Relaxed point defects in GaSbHgTe (Pmn21)

Each is one defect in a periodic cell, named by the atoms that it adds and removes. Nearby atoms may have rearranged, and its site needn't be the most stable one. Unless it was free, the lattice is the bulk crystal's, which may come from another functional.

One Te vacancy (Ga12Hg12Sb12Te11, charge +2), relaxed in r2SCAN+rVV10:
47
Lattice="0 8.9768 -6.3264 0 8.9768 6.3264 13.195 0 0" pbc="T T T"
Sb 2.197 9.861 -4.922
Sb 11.009 9.859 -4.921
Sb 6.602 9.954 -4.856
Hg 2.662 12 -3.362
Hg 10.546 11.992 -3.353
Ga 2.256 7.847 -3.192
Ga 10.938 7.848 -3.189
Ga 6.595 7.88 -3.231
Hg 6.609 11.983 -3.046
Sb 0 7.995 -1.789
Sb 4.429 7.988 -1.712
Sb 8.76 7.992 -1.715
Te 0.004 3.448 -1.329
Te 4.403 3.388 -1.328
Te 8.8 3.385 -1.327
Te 4.398 12.395 -1.26
Te 8.812 12.397 -1.255
Ga 0.004 1.162 -0.063
Ga 4.425 10.042 -0.073
Ga 8.771 10.042 -0.072
Ga 4.428 1.094 -0.042
Ga 8.778 1.092 -0.039
Hg 4.411 5.958 0.089
Hg 8.773 5.957 0.081
Hg 13.187 6.006 0.099
Hg 4.425 15.024 0.11
Hg 8.763 15.033 0.11
Ga 0.002 9.62 0.219
Hg 13.185 15.271 0.272
Sb 6.599 9.95 1.443
Sb 2.267 9.942 1.479
Sb 10.931 9.942 1.476
Te 2.186 5.629 1.844
Te 6.596 5.568 1.837
Te 10.995 5.625 1.844
Te 2.213 14.532 1.811
Te 6.596 14.54 1.843
Te 10.971 14.531 1.82
Ga 6.599 7.882 3.076
Ga 2.244 7.898 3.184
Ga 10.958 7.897 3.18
Hg 2.194 11.969 3.288
Hg 6.602 11.959 3.264
Hg 11.009 11.961 3.292
Sb 4.454 8.031 4.613
Sb 8.746 8.035 4.609
Sb 0.002 8.089 4.588

One Te vacancy (Ga12Hg12Sb12Te11, charge -2), loosely relaxed in r2SCAN+rVV10:
47
Lattice="0 8.9768 -6.3264 0 8.9768 6.3264 13.195 0 0" pbc="T T T"
Sb 6.6 9.929 -4.917
Sb 2.159 10.14 -4.778
Sb 11.039 10.161 -4.751
Ga 2.178 7.914 -3.319
Ga 11.01 7.929 -3.308
Ga 6.594 7.901 -3.18
Hg 6.597 12.061 -3.213
Hg 1.692 11.514 -2.14
Hg 11.549 11.59 -2.104
Sb -0.001 7.898 -1.749
Sb 4.349 8.032 -1.727
Sb 8.834 8.039 -1.728
Te 0.003 3.412 -1.363
Te 4.38 3.381 -1.357
Te 8.835 3.373 -1.363
Te 4.418 12.353 -1.442
Te 8.78 12.366 -1.447
Ga 0.023 10.289 -0.549
Hg 4.421 14.915 -0.072
Hg 8.769 14.931 -0.082
Ga 4.327 1.089 0.005
Ga 8.883 1.092 0.019
Ga 13.186 1.125 -0.01
Ga 4.39 10.113 -0.038
Ga 8.811 10.124 -0.047
Hg 4.214 5.998 0.102
Hg 8.973 5.99 0.081
Hg 13.192 6.003 0.225
Hg 13.185 15.225 0.207
Sb 2.076 9.911 1.312
Sb 11.133 9.92 1.293
Sb 6.605 9.961 1.424
Te 6.6 5.662 1.718
Te 2.24 14.53 1.758
Te 10.939 14.546 1.763
Te 6.599 14.61 1.78
Te 2.162 5.426 1.983
Te 11.016 5.434 1.975
Ga 2.176 7.851 3.024
Ga 11.005 7.863 3.009
Ga 6.593 7.917 3.114
Hg 2.181 11.847 3.218
Hg 11.033 11.855 3.198
Hg 6.604 12.018 3.214
Sb 13.184 8.09 4.546
Sb 4.355 8.074 4.556
Sb 8.832 8.091 4.554

One Te vacancy (Ga12Hg12Sb12Te11, charge +1, atomic moments summing to 0.5 μB), relaxed in r2SCAN+rVV10:
47
Lattice="0 8.9768 -6.3264 0 8.9768 6.3264 13.195 0 0" pbc="T T T"
Sb 2.182 9.846 -4.901
Sb 11.02 9.843 -4.901
Sb 6.6 9.939 -4.848
Hg 2.629 11.981 -3.32
Hg 10.576 11.98 -3.323
Ga 2.197 7.829 -3.162
Ga 10.997 7.83 -3.158
Ga 6.596 7.875 -3.196
Hg 6.598 11.972 -3.031
Sb -0.001 8.026 -1.703
Sb 4.407 8.011 -1.707
Sb 8.783 8.014 -1.707
Te 0.007 3.429 -1.357
Te 4.39 3.379 -1.319
Te 8.821 3.373 -1.322
Te 4.396 12.377 -1.235
Te 8.806 12.377 -1.241
Ga 0.005 10.229 -0.193
Ga 0.002 1.164 -0.067
Ga 4.414 1.086 -0.026
Ga 8.788 1.084 -0.024
Ga 4.382 10.031 -0.002
Ga 8.815 10.034 -0.004
Hg 4.403 5.968 0.084
Hg 8.775 5.964 0.075
Hg 13.187 5.986 0.088
Hg 4.415 15.026 0.127
Hg 8.78 15.022 0.122
Hg 13.188 15.249 0.287
Sb 2.144 9.908 1.406
Sb 6.6 9.929 1.448
Sb 11.057 9.91 1.399
Te 6.593 5.567 1.844
Te 2.213 14.514 1.838
Te 10.976 14.514 1.845
Te 2.181 5.599 1.852
Te 10.999 5.602 1.85
Te 6.599 14.539 1.862
Ga 2.216 7.901 3.147
Ga 6.599 7.879 3.106
Ga 10.981 7.905 3.144
Hg 2.22 11.879 3.255
Hg 6.604 11.922 3.289
Hg 10.994 11.873 3.254
Sb 4.42 8.029 4.609
Sb 8.777 8.03 4.61
Sb 0 8.07 4.602

One Te vacancy (Ga12Hg12Sb12Te11, charge -1, atomic moments summing to 0.6 μB), loosely relaxed in r2SCAN+rVV10:
47
Lattice="0 8.9768 -6.3264 0 8.9768 6.3264 13.195 0 0" pbc="T T T"
Sb 6.601 9.946 -4.866
Sb 2.15 10.062 -4.78
Sb 11.054 10.062 -4.776
Ga 2.189 7.868 -3.269
Ga 11.002 7.872 -3.262
Ga 6.597 7.876 -3.183
Hg 6.596 12.08 -3.155
Hg 1.574 11.527 -2.327
Hg 11.631 11.555 -2.33
Sb -0.001 7.895 -1.728
Sb 4.368 8.003 -1.707
Sb 8.82 8.007 -1.706
Te 4.313 12.331 -1.463
Te 8.881 12.339 -1.462
Te 0.004 3.434 -1.354
Te 4.375 3.388 -1.353
Te 8.836 3.379 -1.356
Ga 0.01 10.268 -0.498
Ga 4.4 10.112 -0.054
Ga 8.801 10.117 -0.054
Hg 4.4 14.892 -0.093
Hg 8.785 14.901 -0.093
Ga 4.356 1.119 0.026
Ga 8.851 1.116 0.032
Ga 0.002 1.156 -0.03
Hg 4.247 5.977 0.132
Hg 8.933 5.97 0.122
Hg -0.001 6.014 0.249
Hg 13.19 15.257 0.201
Sb 2.093 9.952 1.292
Sb 11.115 9.955 1.285
Sb 6.601 9.985 1.428
Te 6.597 14.604 1.74
Te 6.594 5.677 1.787
Te 2.232 14.528 1.755
Te 10.953 14.535 1.757
Te 2.16 5.448 1.997
Te 11.026 5.45 1.989
Ga 2.173 7.88 3.013
Ga 11.024 7.881 3.012
Ga 6.596 7.959 3.15
Hg 2.175 11.88 3.211
Hg 11.036 11.886 3.2
Hg 6.603 12.039 3.22
Sb 0 8.128 4.545
Sb 4.343 8.091 4.576
Sb 8.852 8.094 4.574

One Te vacancy (Ga12Hg12Sb12Te11, charge -3, atomic moments summing to 0.5 μB), loosely relaxed in r2SCAN+rVV10:
47
Lattice="0 8.9768 -6.3264 0 8.9768 6.3264 13.195 0 0" pbc="T T T"
Sb 6.611 9.944 -4.924
Sb 2.12 10.131 -4.766
Sb 11.056 10.276 -4.651
Ga 2.118 7.885 -3.341
Ga 11.022 7.985 -3.311
Ga 6.591 7.899 -3.212
Hg 6.622 12.026 -3.124
Hg 1.539 11.58 -2.164
Sb 4.326 7.974 -1.776
Sb 13.176 7.853 -1.722
Sb 8.83 8.004 -1.744
Te 4.341 12.312 -1.482
Te 8.952 12.314 -1.52
Te 8.824 3.339 -1.368
Te 13.19 3.341 -1.387
Te 4.357 3.366 -1.354
Hg 11.943 12.441 -1.363
Ga 0.057 10.174 -0.427
Hg 13.11 14.752 -0.289
Ga 4.397 10.069 -0.099
Ga 8.83 10.105 -0.089
Hg 8.792 14.823 -0.088
Hg 4.377 14.868 -0.063
Ga 4.307 1.069 0.025
Ga 13.128 1.063 0.02
Ga 8.946 1.062 0.055
Hg 4.242 5.993 0.117
Hg 8.964 5.96 0.072
Hg 13.17 5.869 0.168
Sb 2.135 9.928 1.317
Sb 11.107 9.931 1.309
Sb 6.608 9.967 1.394
Te 2.1 14.549 1.651
Te 6.607 5.66 1.761
Te 6.584 14.59 1.752
Te 10.982 14.633 1.757
Te 2.158 5.452 1.965
Te 10.998 5.454 1.966
Ga 2.157 7.875 3.024
Ga 11.007 7.882 3.019
Ga 6.607 7.941 3.126
Hg 2.184 11.974 3.133
Hg 11.002 11.989 3.114
Hg 6.578 12.01 3.21
Sb 13.177 8.08 4.549
Sb 4.346 8.054 4.561
Sb 8.84 8.05 4.596

One Sb vacancy (Ga12Hg12Sb11Te12, charge +3), relaxed in r2SCAN+rVV10:
47
Lattice="0 8.9768 -6.3264 0 8.9768 6.3264 13.195 0 0" pbc="T T T"
Sb 2.282 9.913 -4.877
Sb 6.598 9.872 -4.896
Sb 10.912 9.911 -4.877
Ga 2.215 7.888 -3.178
Ga 6.597 7.876 -3.175
Ga 10.974 7.885 -3.178
Hg 6.6 11.968 -3.209
Hg 2.305 11.919 -3.025
Hg 10.875 11.908 -3.017
Sb 13.192 8.013 -1.76
Sb 8.79 8.044 -1.7
Sb 4.399 8.053 -1.704
Te 0.001 3.42 -1.401
Te 4.481 12.367 -1.357
Te 13.192 12.353 -1.418
Te 4.478 3.441 -1.299
Te 8.734 3.447 -1.296
Te 8.705 12.374 -1.349
Ga 4.442 1.148 -0.07
Ga 8.752 1.152 -0.071
Ga 0.002 10.059 -0.115
Ga 4.423 10.093 -0.036
Ga 8.762 10.092 -0.042
Hg 4.508 14.91 -0.029
Hg 8.686 14.93 -0.03
Hg 4.426 6.02 0.083
Hg 8.787 6.023 0.103
Hg 13.191 6.023 0.051
Ga -0.001 1.56 0.371
Hg 0.003 14.15 0.764
Sb 2.175 10.041 1.411
Sb 11.016 10.041 1.4
Sb 6.595 9.947 1.457
Te 2.161 5.531 1.819
Te 11.042 5.532 1.838
Te 6.597 5.602 1.837
Te 6.598 14.576 1.835
Te 2.431 14.558 1.883
Te 10.765 14.558 1.877
Ga 2.667 7.858 2.737
Ga 10.519 7.866 2.733
Ga 6.589 7.904 3.101
Hg 6.61 11.999 3.198
Hg 2.332 11.945 3.34
Hg 10.871 11.944 3.33
Sb 4.437 8.049 4.628
Sb 8.744 8.058 4.619

One Sb vacancy (Ga12Hg12Sb11Te12, charge -3), loosely relaxed in r2SCAN+rVV10:
47
Lattice="0 8.9768 -6.3264 0 8.9768 6.3264 13.195 0 0" pbc="T T T"
Sb 1.982 9.89 -5.039
Sb 11.217 9.872 -5.038
Sb 6.602 10.026 -4.769
Ga 2.158 7.914 -3.269
Ga 11.032 7.899 -3.259
Hg 2.021 12.005 -3.283
Hg 11.203 12.002 -3.298
Ga 6.596 7.924 -3.139
Hg 6.608 11.981 -2.835
Sb 0 7.971 -1.674
Sb 4.339 7.973 -1.695
Sb 8.849 7.964 -1.687
Te 4.328 3.316 -1.334
Te 8.865 3.315 -1.325
Te 13.192 3.408 -1.312
Te 4.244 12.274 -1.298
Te 8.972 12.265 -1.3
Hg 13.189 15.457 -1.265
Te 0.005 12.315 -1.241
Ga 13.193 9.989 0.04
Ga 4.367 1.049 0.098
Ga 8.833 1.041 0.095
Hg 4.325 5.88 0.089
Hg 8.846 5.88 0.108
Ga 4.303 9.983 0.066
Ga 8.898 9.979 0.068
Hg 0.007 5.936 0.172
Hg 4.368 14.9 0.156
Hg 8.819 14.884 0.156
Sb 6.6 9.921 1.459
Te 1.944 14.694 1.609
Te 11.242 14.682 1.613
Sb 2.131 9.846 1.657
Sb 11.066 9.836 1.665
Te 6.583 5.572 1.865
Te 6.59 14.559 1.905
Te 2.205 5.756 1.99
Te 10.992 5.751 1.983
Hg 2.088 12.221 3.055
Hg 11.094 12.214 3.059
Ga 6.593 7.883 3.156
Hg 6.6 11.928 3.332
Ga 1.934 8.011 3.74
Ga 11.249 7.994 3.741
Sb 4.449 8.013 4.704
Sb 8.736 8 4.706
Ga 0.006 9.625 5.405

One Sb vacancy (Ga12Hg12Sb11Te12, charge +1), loosely relaxed in r2SCAN+rVV10:
47
Lattice="0 8.9768 -6.3264 0 8.9768 6.3264 13.195 0 0" pbc="T T T"
Sb 6.591 9.862 -4.863
Sb 2.281 9.919 -4.759
Sb 10.933 9.855 -4.814
Ga 10.993 7.73 -3.19
Ga 2.168 7.753 -3.196
Ga 6.586 7.825 -3.144
Hg 6.591 11.897 -3.083
Hg 11.071 11.818 -2.889
Hg 2.106 11.894 -2.849
Sb 4.353 7.915 -1.687
Sb 8.811 7.91 -1.679
Sb 13.179 7.985 -1.71
Te 4.386 3.336 -1.348
Te 8.779 3.335 -1.339
Te 13.191 3.348 -1.345
Te 4.433 12.279 -1.277
Te 8.762 12.273 -1.294
Te 13.165 12.407 -1.153
Ga 4.398 1.05 -0.049
Ga 8.783 1.05 -0.048
Ga 4.375 9.96 -0.007
Ga 8.8 9.964 -0.004
Ga 13.188 10.014 -0.038
Hg 4.421 5.863 0.102
Hg 8.763 5.856 0.113
Hg 0.003 5.973 0.095
Ga 0.014 1.353 0.312
Hg 4.277 14.777 0.283
Hg 8.923 14.77 0.264
Sb 6.587 9.835 1.478
Sb 2.163 9.989 1.511
Sb 11.024 10.001 1.521
Te 1.837 14.622 1.619
Te 11.344 14.603 1.627
Te 2.154 5.527 1.914
Te 6.582 5.522 1.9
Te 11.042 5.504 1.91
Te 6.6 14.516 1.851
Ga 10.535 7.826 2.87
Ga 2.515 7.847 2.976
Hg 2.233 12.227 3.116
Hg 10.932 12.236 3.14
Ga 6.581 7.825 3.19
Hg 6.583 11.928 3.21
Sb 4.439 7.862 4.756
Sb 8.733 7.865 4.754
Hg 0.445 8.137 4.883

One Sb vacancy (Ga12Hg12Sb11Te12, charge -1), loosely relaxed in r2SCAN+rVV10:
47
Lattice="0 8.9768 -6.3264 0 8.9768 6.3264 13.195 0 0" pbc="T T T"
Sb 2.204 9.828 -4.859
Sb 6.574 9.918 -4.814
Sb 10.909 9.883 -4.797
Ga 2.15 7.718 -3.208
Ga 11.02 7.74 -3.193
Ga 6.593 7.819 -3.163
Hg 2.08 11.9 -3.033
Hg 6.608 11.927 -2.991
Hg 11.13 11.977 -3.009
Sb 4.36 7.922 -1.716
Sb 8.822 7.909 -1.692
Sb 13.187 7.947 -1.666
Te 4.359 3.31 -1.353
Te 13.182 3.338 -1.363
Te 8.818 3.352 -1.332
Te 4.363 12.279 -1.314
Te 8.83 12.295 -1.298
Te 0.026 12.361 -1.175
Ga 4.405 1.026 -0.038
Ga 8.739 1.064 -0.025
Ga 0.016 10.001 0.013
Ga 4.366 9.978 -0.023
Ga 8.835 9.981 -0.02
Hg 4.402 5.879 0.088
Ga 13.127 1.254 0.175
Hg 0.017 5.937 0.19
Hg 8.87 5.912 0.178
Hg 4.283 14.838 0.226
Hg 8.879 14.85 0.234
Sb 6.603 9.855 1.439
Sb 2.218 9.809 1.528
Sb 10.998 9.868 1.528
Te 1.875 14.572 1.621
Te 11.296 14.609 1.618
Te 6.607 5.52 1.854
Te 2.243 5.564 1.924
Te 6.582 14.495 1.862
Te 11.039 5.671 2.02
Hg 2.222 12.089 3.045
Ga 6.607 7.826 3.128
Hg 10.936 12.138 3.062
Hg 6.594 11.894 3.254
Ga 2.315 7.833 3.358
Ga 10.917 7.993 3.442
Hg 0.059 8.147 4.485
Sb 4.525 7.893 4.711
Sb 8.673 7.925 4.733

One Sb vacancy (Ga12Hg12Sb11Te12, charge +2, atomic moments summing to 0.5 μB), relaxed in r2SCAN+rVV10:
47
Lattice="0 8.9768 -6.3264 0 8.9768 6.3264 13.195 0 0" pbc="T T T"
Sb 2.153 9.929 -4.938
Sb 6.595 9.919 -4.863
Sb 11.035 9.933 -4.929
Ga 6.595 7.91 -3.155
Ga 2.219 7.957 -3.198
Ga 10.969 7.952 -3.2
Hg 6.595 12.011 -3.152
Hg 2.262 11.918 -3.09
Hg 10.93 11.914 -3.072
Sb 13.19 8.009 -1.76
Sb 8.8 8.05 -1.688
Sb 4.388 8.054 -1.688
Te 0.003 12.34 -1.387
Te 4.425 12.363 -1.358
Te 8.759 12.364 -1.353
Te 0.007 3.378 -1.31
Te 4.451 3.413 -1.295
Te 8.769 3.415 -1.293
Ga 13.187 0.962 -0.2
Ga 0 10.034 -0.086
Ga 4.398 1.143 0.013
Ga 8.793 1.145 0.018
Hg 13.188 5.997 0.032
Ga 4.41 10.094 -0.02
Ga 8.771 10.092 -0.021
Hg 4.509 14.903 -0.027
Hg 8.686 14.911 -0.038
Hg 4.405 5.988 0.071
Hg 8.795 5.986 0.075
Hg 13.194 14.173 0.762
Sb 2.172 10.062 1.446
Sb 11.016 10.063 1.437
Sb 6.592 9.981 1.47
Te 2.151 5.57 1.842
Te 6.597 5.627 1.837
Te 11.039 5.568 1.852
Te 2.426 14.598 1.892
Te 6.601 14.597 1.855
Te 10.763 14.595 1.887
Ga 2.655 7.89 2.795
Ga 10.542 7.897 2.792
Ga 6.596 7.927 3.108
Hg 6.613 12.023 3.239
Hg 10.974 12.006 3.346
Hg 2.244 12.01 3.35
Sb 4.456 8.07 4.658
Sb 8.738 8.08 4.652

One Sb vacancy (Ga12Hg12Sb11Te12, charge -2, atomic moments summing to 0.6 μB), loosely relaxed in r2SCAN+rVV10:
47
Lattice="0 8.9768 -6.3264 0 8.9768 6.3264 13.195 0 0" pbc="T T T"
Sb 2.177 9.9 -4.811
Sb 6.586 9.914 -4.845
Sb 10.985 9.925 -4.781
Ga 2.158 7.773 -3.204
Ga 6.593 7.846 -3.162
Ga 11.024 7.784 -3.193
Hg 2.092 11.917 -2.964
Hg 6.601 11.928 -3.018
Hg 11.119 11.961 -2.959
Sb 4.365 7.942 -1.705
Sb 8.819 7.935 -1.696
Sb 13.192 7.973 -1.653
Te 4.358 3.297 -1.363
Te 8.833 3.316 -1.352
Te 13.182 3.338 -1.325
Te 4.396 12.304 -1.277
Te 8.802 12.312 -1.276
Te 0.015 12.406 -1.134
Ga 4.367 1.024 -0.006
Ga 8.807 1.042 0.007
Ga 13.159 1.055 0.019
Ga 0.01 10.027 0.021
Ga 4.361 9.992 -0.001
Ga 8.834 9.996 -0.006
Hg 4.4 5.866 0.064
Hg 8.826 5.882 0.106
Hg 0.008 5.919 0.156
Hg 4.3 14.888 0.236
Hg 8.879 14.894 0.235
Sb 2.207 9.815 1.543
Sb 6.601 9.834 1.453
Sb 10.997 9.85 1.534
Te 1.892 14.605 1.645
Te 11.294 14.63 1.637
Te 2.244 5.525 1.875
Te 6.599 5.54 1.857
Te 10.987 5.586 1.922
Te 6.592 14.51 1.881
Hg 2.159 12.1 3.071
Hg 11.012 12.133 3.062
Ga 6.601 7.828 3.189
Ga 2.221 7.773 3.323
Hg 6.599 11.876 3.259
Ga 10.985 7.864 3.357
Hg 0.032 8.164 4.524
Sb 4.451 7.917 4.688
Sb 8.742 7.937 4.7

One Sb vacancy (Ga12Hg12Sb11Te12, charge -4, atomic moments summing to 0.6 μB), loosely relaxed in r2SCAN+rVV10:
47
Lattice="0 8.9768 -6.3264 0 8.9768 6.3264 13.195 0 0" pbc="T T T"
Sb 1.998 9.891 -4.999
Sb 11.199 9.891 -4.999
Sb 6.599 9.962 -4.839
Ga 2.158 7.906 -3.242
Ga 6.595 7.905 -3.15
Ga 11.032 7.909 -3.239
Hg 2.077 11.98 -3.225
Hg 11.143 11.986 -3.228
Hg 6.609 11.99 -2.993
Sb 4.353 7.992 -1.691
Sb 8.836 7.99 -1.689
Sb 13.194 7.994 -1.663
Te 4.338 3.334 -1.314
Te 8.851 3.331 -1.315
Te 13.192 3.311 -1.282
Te 4.314 12.325 -1.331
Te 8.901 12.321 -1.327
Te 0.01 12.378 -1.264
Hg 13.183 15.517 -0.799
Ga 4.339 1.015 0.048
Ga 8.857 1.014 0.048
Ga 4.319 10.044 0.032
Ga 8.879 10.041 0.035
Ga 0 10.06 0.003
Hg 0.003 5.876 0.08
Hg 4.306 5.921 0.121
Hg 8.873 5.918 0.123
Hg 4.339 14.999 0.115
Hg 8.85 14.991 0.116
Sb 6.599 9.905 1.461
Sb 2.145 9.828 1.582
Sb 11.054 9.824 1.587
Te 2 14.64 1.701
Te 11.187 14.64 1.707
Te 6.593 14.572 1.849
Te 6.591 5.621 1.859
Te 2.152 5.716 1.964
Te 11.04 5.716 1.955
Hg 2.093 12.105 3.111
Hg 11.091 12.104 3.111
Ga 6.597 7.907 3.262
Hg 6.593 11.938 3.309
Ga 1.633 7.977 3.671
Ga 11.555 7.966 3.668
Sb 4.279 8.033 4.585
Sb 8.912 8.03 4.588
Ga 0.002 9.482 5.534

One Hg vacancy (Ga12Hg11Sb12Te12, charge -2), relaxed in r2SCAN+rVV10:
47
Lattice="0 8.9768 -6.3264 0 8.9768 6.3264 13.195 0 0" pbc="T T T"
Sb 6.598 9.908 -4.89
Sb 2.171 9.964 -4.836
Sb 11.023 9.965 -4.837
Hg 2.189 12.191 -3.22
Hg 11.007 12.194 -3.226
Ga 2.052 7.933 -3.123
Ga 6.597 7.906 -3.135
Ga 11.137 7.937 -3.123
Hg 6.596 11.98 -3.113
Sb 4.348 7.995 -1.7
Sb 8.842 7.996 -1.698
Sb 13.192 7.649 -1.478
Te 4.378 12.352 -1.361
Te 8.818 12.354 -1.365
Te 4.364 3.366 -1.323
Te 8.833 3.367 -1.326
Te -0.001 12.295 -1.348
Te 0.004 3.527 -1.184
Ga 0 1.142 -0.057
Ga 13.193 9.926 -0.139
Ga 4.357 1.062 -0.023
Ga 8.836 1.064 -0.024
Ga 4.36 10.057 -0.027
Ga 8.834 10.06 -0.027
Hg 4.384 14.934 0.076
Hg 8.804 14.932 0.075
Hg 13.19 14.897 0.054
Hg 4.268 5.973 0.169
Hg 8.916 5.97 0.169
Sb 6.597 9.969 1.439
Sb 2.151 9.954 1.466
Sb 11.042 9.957 1.468
Te 1.912 5.671 1.663
Te 11.276 5.676 1.662
Te 6.592 5.612 1.794
Te 2.193 14.599 1.847
Te 10.992 14.604 1.849
Te 6.594 14.583 1.851
Ga 2.165 7.845 3.097
Ga 11.022 7.847 3.099
Ga 6.595 7.906 3.119
Hg 2.05 11.978 3.289
Hg 6.597 11.976 3.288
Hg 11.151 11.98 3.292
Sb 4.373 7.996 4.594
Sb 8.812 7.997 4.595
Sb 13.191 8.029 4.639

One Hg vacancy (Ga12Hg11Sb12Te12, charge -1, atomic moments summing to 0.5 μB), relaxed in r2SCAN+rVV10:
47
Lattice="0 8.9768 -6.3264 0 8.9768 6.3264 13.195 0 0" pbc="T T T"
Sb 6.598 9.904 -4.878
Sb 2.161 9.951 -4.817
Sb 11.038 9.953 -4.826
Hg 11.01 12.206 -3.257
Ga 6.594 7.891 -3.159
Hg 2.185 12.207 -3.247
Ga 2.198 7.86 -3.143
Ga 10.993 7.869 -3.149
Hg 6.596 11.979 -3.11
Sb 4.4 7.976 -1.654
Sb 8.789 7.98 -1.659
Sb 13.19 7.921 -1.636
Te 13.192 12.318 -1.373
Te 4.37 12.361 -1.384
Te 8.829 12.365 -1.391
Te 4.369 3.349 -1.29
Te 8.815 3.351 -1.297
Te -0.001 3.501 -1.161
Ga 0.006 1.105 -0.062
Ga 4.366 1.036 -0.009
Ga 8.83 1.039 -0.012
Ga 0 10.034 -0.024
Ga 4.368 10.08 -0.035
Ga 8.829 10.085 -0.04
Hg 4.404 14.924 0.06
Hg 8.778 14.926 0.065
Hg 13.185 14.91 0.065
Hg 4.291 5.94 0.199
Hg 8.896 5.938 0.188
Sb 6.599 9.98 1.434
Sb 2.188 9.967 1.492
Sb 11.007 9.969 1.492
Te 1.887 5.698 1.612
Te 11.3 5.703 1.605
Te 6.596 5.609 1.817
Te 2.204 14.559 1.834
Te 10.978 14.562 1.839
Te 6.59 14.566 1.855
Ga 2.174 7.839 3.092
Ga 11.022 7.842 3.092
Ga 6.601 7.917 3.117
Hg 2.066 11.973 3.331
Hg 6.588 11.967 3.298
Hg 11.123 11.972 3.336
Sb 0 8.014 4.622
Sb 4.378 7.99 4.589
Sb 8.818 7.99 4.591

One Ga vacancy (Ga11Hg12Sb12Te12, charge -3), loosely relaxed in r2SCAN+rVV10:
47
Lattice="0 8.9768 -6.3264 0 8.9768 6.3264 13.195 0 0" pbc="T T T"
Sb 1.846 9.909 -5.045
Sb 11.354 9.908 -5.05
Sb 6.599 9.929 -4.901
Ga 11.018 8.004 -3.252
Ga 6.596 7.919 -3.173
Ga 2.179 8.007 -3.243
Hg 10.993 11.818 -3.157
Hg 2.209 11.813 -3.146
Hg 6.602 11.964 -3.083
Sb 4.371 8.011 -1.705
Sb 8.824 8.015 -1.711
Sb 13.192 8.025 -1.688
Te 4.366 3.341 -1.311
Te 8.826 3.342 -1.306
Te 0.002 12.364 -1.328
Te 4.375 12.354 -1.334
Te 8.83 12.354 -1.337
Te 0.007 3.215 -1.201
Hg 0.002 5.808 -0.121
Hg 0.001 15.034 -0.086
Ga 0 10.077 -0.018
Ga 4.386 10.059 -0.02
Ga 8.819 10.06 -0.021
Ga 4.254 1.064 0.108
Ga 8.942 1.058 0.108
Hg 4.326 5.943 0.085
Hg 8.858 5.954 0.084
Hg 4.349 14.994 0.085
Hg 8.855 14.989 0.088
Sb 6.603 9.943 1.464
Sb 2.199 9.952 1.482
Sb 11.001 9.952 1.488
Te 2.138 5.579 1.84
Te 6.594 5.622 1.826
Te 11.052 5.576 1.832
Te 2.152 14.61 1.844
Te 6.598 14.585 1.832
Te 11.048 14.602 1.849
Ga 2.07 7.874 3.155
Ga 6.597 7.904 3.185
Ga 11.125 7.866 3.158
Hg 2.063 12.038 3.259
Hg 6.598 11.973 3.297
Hg 11.125 12.025 3.281
Sb 4.345 8.064 4.606
Sb 8.847 8.059 4.608
Sb -0.001 8.331 4.749

One Ga vacancy (Ga11Hg12Sb12Te12, charge -2, atomic moments summing to 0.6 μB), relaxed in r2SCAN+rVV10:
47
Lattice="0 8.9768 -6.3264 0 8.9768 6.3264 13.195 0 0" pbc="T T T"
Sb 1.902 9.859 -5.108
Sb 11.298 9.855 -5.103
Sb 6.599 9.929 -4.857
Ga 2.168 7.964 -3.271
Ga 11.015 7.968 -3.265
Ga 6.592 7.894 -3.159
Hg 2.188 11.849 -3.239
Hg 11.019 11.852 -3.241
Hg 6.606 11.985 -3.072
Sb 4.351 8.006 -1.716
Sb 8.833 8.003 -1.713
Sb 13.193 8.031 -1.71
Te 0.005 12.336 -1.374
Te 4.335 12.339 -1.379
Te 8.87 12.339 -1.377
Te 4.38 3.349 -1.299
Te 8.828 3.352 -1.291
Te 0.004 3.215 -1.15
Hg 0 5.822 -0.131
Hg 13.191 14.963 -0.079
Ga 0.004 10.068 -0.018
Ga 4.378 10.058 -0.031
Ga 8.819 10.058 -0.032
Ga 4.311 1.069 0.098
Ga 8.887 1.068 0.103
Hg 4.316 5.948 0.097
Hg 8.863 5.954 0.106
Hg 4.354 14.953 0.078
Hg 8.846 14.953 0.077
Sb 2.195 9.987 1.495
Sb 6.6 9.962 1.454
Sb 11.007 9.982 1.493
Te 6.591 5.62 1.822
Te 2.153 14.573 1.833
Te 6.598 14.571 1.828
Te 11.041 14.574 1.842
Te 2.111 5.65 1.879
Te 11.079 5.651 1.876
Ga 2.135 7.949 3.207
Ga 6.597 7.905 3.154
Ga 11.064 7.948 3.211
Hg 2.074 12.038 3.312
Hg 6.608 11.983 3.3
Hg 11.12 12.031 3.311
Sb 4.393 8.056 4.637
Sb 8.804 8.058 4.637
Sb 0.005 8.307 4.839

One interstitial Te atom (Ga12Hg12Sb12Te13, charge -2), loosely relaxed in r2SCAN+rVV10:
49
Lattice="0 8.9768 -6.3264 0 8.9768 6.3264 13.195 0 0" pbc="T T T"
Sb 6.625 9.038 -5.555
Sb 2.151 9.936 -4.824
Sb 11.095 9.951 -4.837
Hg 5.134 12.042 -4.151
Te 7.724 10.792 -3.447
Ga 6.658 7.83 -3.184
Ga 2.225 7.896 -3.163
Ga 11.024 7.881 -3.173
Hg 2.248 11.89 -2.872
Hg 11.076 11.931 -2.92
Sb 0.025 8.017 -1.685
Sb 4.458 8.119 -1.728
Sb 8.832 8.065 -1.681
Te 0.057 3.337 -1.378
Te 4.361 3.525 -1.446
Te 8.778 3.423 -1.244
Te 0.051 12.374 -1.173
Te 4.54 12.431 -1.181
Te 8.843 12.44 -1.184
Ga 0.026 1.038 -0.069
Ga 8.928 1.118 -0.015
Hg 0.166 5.926 0.043
Ga 0.038 10.041 0.019
Ga 4.496 10.124 0.016
Ga 8.882 10.117 0.023
Hg 4.414 15.06 0.032
Hg 4.667 6.134 0.13
Ga 4.44 1.491 0.228
Hg 8.911 6.116 0.214
Hg 0.005 15.036 0.188
Hg 8.696 15.114 0.18
Sb 2.257 9.828 1.427
Sb 6.688 9.85 1.489
Sb 11.062 9.882 1.515
Te 2.338 5.49 1.78
Te 11.186 5.453 1.822
Te 6.555 14.401 1.906
Te 2.238 14.585 1.87
Te 10.976 14.559 1.878
Te 6.736 5.614 1.975
Ga 11.107 7.742 3.072
Ga 2.302 7.76 3.082
Hg 2.231 11.919 3.133
Ga 6.614 7.892 3.244
Hg 6.627 11.849 3.302
Hg 10.939 11.927 3.321
Sb 0.087 7.967 4.582
Sb 8.963 8.033 4.555
Sb 4.359 8.224 4.659
